Relaxed point defects in MgGaAlO4 (P4122)

Each is one defect in a periodic cell, named by the atoms that it adds and removes. Nearby atoms may have rearranged, and its site needn't be the most stable one. Unless it was free, the lattice is the bulk crystal's, which may come from another functional.

O in place of one Mg atom (Al16Ga16Mg15O65, charge -4), loosely relaxed in r2SCAN:
112
Lattice="5.7693 5.7693 -8.1071 5.7693 -5.7693 -8.1071 -5.7693 5.7693 -8.1071" pbc="T T T"
Mg 4.394 5.77 -22.282
O 4.333 2.983 -20.326
Mg 5.81 4.356 -20.257
Al 2.961 4.409 -20.214
O 4.302 5.693 -20.199
O 7.301 3.013 -20.143
O 5.828 1.591 -18.271
O 2.858 4.311 -18.324
O 8.431 1.585 -18.185
Al 7.182 2.928 -18.209
O 5.889 4.311 -18.219
Mg 1.455 5.771 -18.216
Al 1.463 8.644 -18.238
O 2.784 1.522 -18.112
O 2.835 7.297 -18.087
Ga 4.339 4.338 -17.187
Al 8.904 1.257 -16.381
O 1.565 2.825 -16.404
O 7.219 2.901 -16.352
O 7.103 0.207 -16.273
O 1.548 8.543 -16.315
O 1.597 0.036 -16.171
O 4.237 0.158 -16.227
Al 2.791 1.415 -16.211
Mg 5.749 1.529 -16.221
O 1.554 5.885 -16.176
O 4.279 5.921 -16.191
Mg 0.004 7.206 -16.19
Al 2.906 7.218 -16.18
O 4.227 2.833 -16.075
Ga 1.45 4.254 -15.244
O 2.976 1.538 -14.306
O 8.766 1.519 -14.333
O 2.977 7.319 -14.288
Mg 4.388 0.009 -14.208
O 5.658 1.567 -14.156
Al 4.326 2.897 -14.187
O -0.108 4.238 -14.22
O 5.651 4.253 -14.202
Mg 4.343 5.791 -14.157
O -0.067 9.993 -14.171
O 2.951 4.241 -14.071
O -0.104 7.286 -14.141
Al -1.446 8.655 -14.141
O 3.01 -1.504 -14.049
O -0.132 1.524 -14.049
O 8.789 -1.573 -13.886
Ga 1.457 1.464 -13.189
Ga 7.274 1.479 -13.221
Ga 1.469 7.26 -13.144
O 4.231 -2.767 -12.264
O -1.526 2.986 -12.272
O 4.236 2.962 -12.286
Mg 5.83 -1.42 -12.169
O 1.573 -0.093 -12.156
Mg -0.005 4.319 -12.18
Al 2.872 4.344 -12.162
Mg 5.784 4.31 -12.163
O 4.212 5.62 -12.181
O 1.502 5.663 -12.188
Al 2.927 -1.426 -12.141
O 4.281 -0.089 -12.141
O 7.345 -0.029 -12.138
Al -2.882 4.334 -12.132
O -1.514 5.653 -12.126
O 7.452 -2.6 -12.045
O 7.323 2.937 -12.037
O 1.525 2.972 -12.037
Ga -1.426 1.511 -11.129
Ga 4.338 1.475 -11.126
Ga -1.501 7.234 -11.135
Ga 4.343 7.135 -11.029
O 2.812 -1.481 -10.251
O 2.762 4.256 -10.295
Al 7.232 -2.868 -10.167
O 5.884 4.096 -10.156
O -2.96 4.219 -10.237
O 5.892 -1.518 -10.105
Mg 1.471 0.035 -10.107
O 5.908 1.488 -10.125
O 0.139 1.558 -10.11
Al 1.457 2.92 -10.111
O 0.083 4.236 -10.134
Mg 1.359 5.807 -10.139
O 2.826 1.547 -9.997
O 4.766 6.291 -9.398
Ga 4.314 -1.494 -9.095
Ga -1.474 4.351 -9.096
Ga 4.315 4.449 -9.146
O 1.571 2.846 -8.215
O 4.247 0.102 -8.102
O 1.546 0.155 -8.066
O 4.16 -2.949 -7.996
Mg 0.051 1.501 -8.039
Al 2.908 1.474 -8.048
O -1.509 2.825 -7.952
O 4.279 2.76 -7.954
O 3.52 5.299 -7.739
Ga 1.49 -1.443 -7.076
Ga -4.278 4.302 -7.08
Ga 1.711 4.459 -7.143
Al 4.368 -2.927 -6.158
Mg 4.308 0 -6.055
O 2.952 1.527 -6.124
O -0.022 4.275 -6.106
O -0.101 1.554 -6.005
Al -1.376 2.924 -6.034
O 2.993 -1.544 -5.948
Ga 1.364 1.514 -4.795
O 1.557 -0.212 -4.113
O 0.398 1.641 -2.876
Mg 1.059 0.087 -1.853

O in place of one Mg atom (Al16Ga16Mg15O65, charge -3, atomic moments summing to 0.9 μB), loosely relaxed in r2SCAN:
112
Lattice="5.7693 5.7693 -8.1071 5.7693 -5.7693 -8.1071 -5.7693 5.7693 -8.1071" pbc="T T T"
Mg 4.438 5.827 -22.307
O 4.3 3.001 -20.372
Al 2.944 4.417 -20.272
Mg 5.797 4.356 -20.257
O 4.289 5.696 -20.232
O 7.286 2.993 -20.126
O 2.851 4.29 -18.356
Al 1.473 2.899 -18.269
O 5.847 1.564 -18.25
Al 7.187 2.905 -18.213
O 5.888 4.277 -18.203
Mg 1.456 5.755 -18.223
Al 1.47 8.62 -18.246
O 2.804 1.524 -18.122
O 8.472 1.566 -18.106
O 2.834 7.286 -18.099
Ga 4.318 4.32 -17.192
O 1.577 2.828 -16.405
O 7.248 2.833 -16.312
O 1.546 8.534 -16.323
O 1.623 0.021 -16.194
O 4.244 0.137 -16.213
O 7.164 0.157 -16.179
Al 2.789 1.413 -16.206
Al 8.665 1.444 -16.201
Mg 5.728 1.477 -16.207
O 1.546 5.877 -16.185
O 4.263 5.902 -16.196
Mg 0.002 7.21 -16.204
Al 2.894 7.202 -16.187
O 4.233 2.816 -16.071
O 9.593 -0.122 -16.006
Ga 1.451 4.253 -15.241
O 2.97 1.533 -14.299
O 8.74 1.558 -14.283
O 2.966 7.3 -14.29
Mg 4.342 0.002 -14.186
Al -1.381 2.872 -14.242
Al 4.322 2.888 -14.181
O 5.654 4.24 -14.2
O -0.101 4.265 -14.21
Mg -1.454 5.788 -14.167
Mg 4.334 5.773 -14.16
O -0.109 7.307 -14.157
Al -1.44 8.683 -14.178
O -0.073 10.008 -14.18
O 5.645 1.544 -14.148
O 2.951 4.233 -14.064
O 2.984 -1.524 -14.038
O 8.783 -1.487 -14.027
O -0.115 1.567 -14.028
Ga 1.465 1.474 -13.166
Ga 7.245 1.475 -13.187
Ga 1.459 7.251 -13.15
O 4.203 -2.785 -12.253
O -1.515 3.005 -12.262
O 4.233 2.956 -12.279
O 7.324 -0.059 -12.155
Mg 0.004 4.34 -12.163
Al 2.877 4.345 -12.154
Mg 5.782 4.306 -12.162
O 4.212 5.623 -12.174
O 1.514 5.673 -12.163
O 7.438 -2.614 -12.106
Al 2.902 -1.432 -12.133
Mg 5.795 -1.441 -12.144
O 1.558 -0.096 -12.145
O 4.258 -0.104 -12.128
Al -2.871 4.333 -12.141
O -1.51 5.669 -12.13
O 7.327 2.939 -12.036
O 1.533 2.986 -12.017
Ga -1.427 1.507 -11.143
Ga 4.329 1.468 -11.121
Ga 4.318 7.159 -11.05
Ga -1.481 7.25 -11.146
O 2.786 4.261 -10.265
O 2.8 -1.501 -10.236
O 5.908 4.065 -10.172
O -2.961 4.226 -10.245
O 5.89 -1.531 -10.105
Mg 1.459 0.023 -10.103
O 5.906 1.469 -10.136
O 0.133 1.553 -10.116
Al 1.453 2.918 -10.11
O 0.097 4.246 -10.105
Mg 1.404 5.79 -10.102
O 2.813 1.547 -9.988
O 5 6.271 -9.504
Ga 4.358 4.422 -9.168
Ga 4.317 -1.487 -9.087
Ga -1.483 4.336 -9.094
O 1.543 2.833 -8.209
O 1.539 0.139 -8.063
O 4.242 0.123 -8.108
Mg 0.025 1.472 -8.052
Al 2.901 1.472 -8.059
O 4.15 -2.931 -7.971
O -1.52 2.81 -7.951
O 4.264 2.81 -7.978
Ga 1.489 -1.445 -7.059
Ga -4.285 4.299 -7.092
Ga 1.527 4.366 -7.073
O 2.951 1.554 -6.149
O -0.089 4.251 -6.078
O -0.113 1.543 -6.012
Al -1.423 2.893 -6.029
O 2.997 -1.521 -5.945
Ga 1.379 1.498 -4.844
O 1.562 -0.206 -4.105
O 0.394 1.645 -2.853
Mg 1.223 0.031 -1.928
